Relaxed crystal structures

CaFeO2Cl (C2/m), relaxed in PBE:
{"group": "C2/m", "cell": {"a": 9.903, "b": 3.841, "c": 8.906, "beta": 102.63}, "sites": [["Ca", "4i", 0.1125, 0, 0.2915], ["Fe", "4i", 0.3663, 0, 0.9994], ["O", "4i", 0.1807, 0, 0.0486], ["O", "4i", 0.4747, 0, 0.8362], ["Cl", "4i", 0.1627, 0, 0.6203]]}

Ca2Fe2O5 (Ima2), relaxed in PBE:
{"group": "Ima2", "cell": {"a": 14.784, "b": 5.623, "c": 5.443}, "sites": [["Ca", "8c", 0.1082, 0.0237, 0.487], ["Fe", "4a", 0, 0, 0.0005], ["Fe", "4b", 0.25, 0.9342, 0.9527], ["O", "8c", 0.9835, 0.2554, 0.2471], ["O", "8c", 0.1408, 0.0735, 0.0305], ["O", "4b", 0.25, 0.872, 0.6072]]}

CaFe2O4 (I-4), relaxed in PBE:
{"group": "I-4", "cell": {"a": 5.067, "c": 8.389}, "sites": [["Ca", "2b", 0, 0, 0.5], ["Fe", "2a", 0, 0, 0], ["Fe", "2c", 0, 0.5, 0.25], ["O", "8g", 0.17, 0.2593, 0.1197]]}

Ca2FeO3Cl (P4/nmm), relaxed in PBE:
{"group": "P4/nmm", "origin": 2, "cell": {"a": 3.799, "c": 14.615}, "sites": [["Ca", "2c", 0.25, 0.25, 0.0885], ["Ca", "2c", 0.25, 0.25, 0.3241], ["Fe", "2c", 0.75, 0.75, 0.1959], ["O", "4f", 0.25, 0.75, 0.2211], ["O", "2c", 0.75, 0.75, 0.0648], ["Cl", "2c", 0.75, 0.75, 0.4075]]}

CaCo2O4 (I-4), relaxed in PBE:
{"group": "I-4", "cell": {"a": 5.363, "c": 6.292}, "sites": [["Ca", "2b", 0, 0, 0.5], ["Co", "2a", 0, 0, 0], ["Co", "2c", 0, 0.5, 0.25], ["O", "8g", 0.1716, 0.2252, 0.1707]]}

CaFe2O4 (Cc), relaxed in PBE:
{"group": "Cc", "cell": {"a": 5.394, "b": 9.282, "c": 8.732, "beta": 100.63}, "sites": [["Ca", "4a", 0.516, 0.037, 0.207], ["Fe", "4a", 0.9344, 0.8736, 0.0847], ["Fe", "4a", 0.9303, 0.199, 0.976], ["O", "4a", 0.108, 0.0452, 0.0805], ["O", "4a", 0.1533, 0.7238, 0.0722], ["O", "4a", 0.6067, 0.8734, 0.9611], ["O", "4a", 0.8258, 0.8607, 0.2734]]}

CaFeO2 (P4/mmm), relaxed in PBE:
{"group": "P4/mmm", "cell": {"a": 3.843, "c": 3.222}, "sites": [["Ca", "1a", 0, 0, 0], ["Fe", "1d", 0.5, 0.5, 0.5], ["O", "2e", 0, 0.5, 0.5]]}

CaFe2O4 (C2221), relaxed in PBE:
{"group": "C222_1", "cell": {"a": 8.042, "b": 7.529, "c": 7.236}, "sites": [["Ca", "4a", 0.8062, 0, 0], ["Fe", "4a", 0.188, 0, 0], ["Fe", "4b", 0, 0.6719, 0.25], ["O", "8c", 0.3071, 0.957, 0.7849], ["O", "8c", 0.5363, 0.318, 0.0471]]}
